Relaxed crystal structures

NaYTiO4 (Pbcm), relaxed in r2SCAN:
{"group": "Pbcm", "cell": {"a": 12.359, "b": 5.376, "c": 5.244}, "sites": [["Na", "4d", 0.0864, 0.0028, 0.25], ["Y", "4d", 0.3937, 0.0248, 0.25], ["Ti", "4d", 0.2366, 0.5088, 0.25], ["O", "4c", 0.2566, 0.25, 0], ["O", "4c", 0.7113, 0.25, 0], ["O", "4d", 0.0969, 0.5484, 0.25], ["O", "4d", 0.4354, 0.4305, 0.25]]}

NaScTiO4 (Pnma), relaxed in r2SCAN:
{"group": "Pnma", "cell": {"a": 9.451, "b": 3.044, "c": 10.821}, "sites": [["Na", "4c", 0.7578, 0.25, 0.6475], ["Sc", "4c", 0.4156, 0.25, 0.1023], ["Ti", "4c", 0.4413, 0.25, 0.6154], ["O", "4c", 0.1872, 0.25, 0.1507], ["O", "4c", 0.1162, 0.25, 0.4783], ["O", "4c", 0.5327, 0.25, 0.7693], ["O", "4c", 0.426, 0.25, 0.4332]]}

LiScTiO4 (P4122), relaxed in r2SCAN:
{"group": "P4_122", "cell": {"a": 6.069, "c": 8.552}, "sites": [["Li", "4c", 0.2494, 0.2494, 0.375], ["Sc", "4a", 0, 0.262, 0], ["Ti", "4b", 0.5, 0.2556, 0], ["O", "8d", 0.9598, 0.2649, 0.245], ["O", "8d", 0.5144, 0.264, 0.23]]}

KYTiO4 (Pnma), relaxed in r2SCAN:
{"group": "Pnma", "cell": {"a": 11.882, "b": 6.614, "c": 5.577}, "sites": [["K", "4a", 0, 0, 0], ["Y", "4c", 0.2797, 0.25, 0.016], ["Ti", "4c", 0.1087, 0.25, 0.46], ["O", "4c", 0.1305, 0.25, 0.7773], ["O", "4c", 0.4606, 0.25, 0.1235], ["O", "8d", 0.1828, 0.0445, 0.3035]]}

KLuTiO4 (Pnma), relaxed in r2SCAN:
{"group": "Pnma", "cell": {"a": 11.735, "b": 6.515, "c": 5.527}, "sites": [["K", "4a", 0, 0, 0], ["Lu", "4c", 0.2791, 0.25, 0.017], ["Ti", "4c", 0.1098, 0.25, 0.4619], ["O", "4c", 0.1321, 0.25, 0.781], ["O", "4c", 0.459, 0.25, 0.1182], ["O", "8d", 0.1852, 0.0422, 0.303]]}

NaYTiO4 (Pnma), relaxed in r2SCAN:
{"group": "Pnma", "cell": {"a": 11.555, "b": 6.428, "c": 5.352}, "sites": [["Na", "4a", 0, 0, 0], ["Y", "4c", 0.2741, 0.25, 0.0045], ["Ti", "4c", 0.095, 0.25, 0.4464], ["O", "4c", 0.1079, 0.25, 0.7808], ["O", "4c", 0.4498, 0.25, 0.1767], ["O", "8d", 0.173, 0.0379, 0.2879]]}

LiYTiO4 (Pnma), relaxed in r2SCAN:
{"group": "Pnma", "cell": {"a": 11.263, "b": 6.312, "c": 5.157}, "sites": [["Li", "4a", 0, 0, 0], ["Y", "4c", 0.2696, 0.25, 0.991], ["Ti", "4c", 0.0829, 0.25, 0.434], ["O", "4c", 0.0904, 0.25, 0.7829], ["O", "4c", 0.4393, 0.25, 0.2155], ["O", "8d", 0.1642, 0.0336, 0.2747]]}

RbLaTiO4 (Pnma), relaxed in r2SCAN:
{"group": "Pnma", "cell": {"a": 7.421, "b": 6.017, "c": 10.045}, "sites": [["Rb", "4c", 0.6486, 0.25, 0.4175], ["La", "4c", 0.0046, 0.25, 0.7021], ["Ti", "4c", 0.2269, 0.25, 0.4176], ["O", "4c", -0.0054, 0.25, 0.4554], ["O", "4c", 0.322, 0.25, 0.5848], ["O", "8d", 0.2816, -0.0037, 0.324]]}

CsLaTiO4 (Pnma), relaxed in r2SCAN:
{"group": "Pnma", "cell": {"a": 7.54, "b": 6.127, "c": 10.176}, "sites": [["Cs", "4c", 0.6427, 0.25, 0.414], ["La", "4c", 0.0057, 0.25, 0.7035], ["Ti", "4c", 0.2224, 0.25, 0.4212], ["O", "4c", -0.0045, 0.25, 0.4628], ["O", "4c", 0.3115, 0.25, 0.5889], ["O", "8d", 0.2733, -0.0025, 0.3285]]}

NaLuTiO4 (Pnma), relaxed in r2SCAN:
{"group": "Pnma", "cell": {"a": 11.396, "b": 6.321, "c": 5.316}, "sites": [["Na", "4a", 0, 0, 0], ["Lu", "4c", 0.2735, 0.25, 0.0066], ["Ti", "4c", 0.0968, 0.25, 0.4498], ["O", "4c", 0.1095, 0.25, 0.786], ["O", "4c", 0.4491, 0.25, 0.1714], ["O", "8d", 0.1759, 0.0349, 0.2883]]}

RbAcTiO4 (P212121), relaxed in r2SCAN:
{"group": "P2_12_12_1", "cell": {"a": 6.037, "b": 7.634, "c": 10.186}, "sites": [["Rb", "4a", -0.0106, 0.091, 0.4198], ["Ac", "4a", 0.0201, 0.7513, 0.6979], ["Ti", "4a", 0.0163, 0.0187, 0.0842], ["O", "4a", -0.0061, 0.4289, 0.5809], ["O", "4a", 0.0982, 0.2422, 0.0566], ["O", "4a", 0.2495, 0.0606, 0.6791], ["O", "4a", 0.247, 0.4859, 0.328]]}

RbAcTiO4 (P4/nmm), relaxed in r2SCAN:
{"group": "P4/nmm", "origin": 2, "cell": {"a": 3.899, "c": 14.185}, "sites": [["Rb", "2c", 0.25, 0.25, 0.9074], ["Ac", "2c", 0.25, 0.25, 0.606], ["Ti", "2c", 0.25, 0.25, 0.2433], ["O", "4f", 0.75, 0.25, 0.2713], ["O", "2c", 0.25, 0.25, 0.1212], ["O", "2c", 0.25, 0.25, 0.4283]]}

RbAcTiO4 (P21/c), relaxed in r2SCAN:
{"group": "P2_1/n", "cell": {"a": 6.047, "b": 7.633, "c": 10.192, "beta": 93.52}, "sites": [["Rb", "4e", 0.2613, 0.3481, 0.581], ["Ac", "4e", 0.2825, 1.0012, 0.3029], ["Ti", "4e", 0.2443, 0.768, 0.5852], ["O", "4e", 0.2928, 0.9968, 0.5654], ["O", "4e", 0.232, 0.6854, 0.4173], ["O", "4e", 0.4949, 0.6917, 0.6746], ["O", "4e", -0.0108, 0.7287, 0.6711]]}
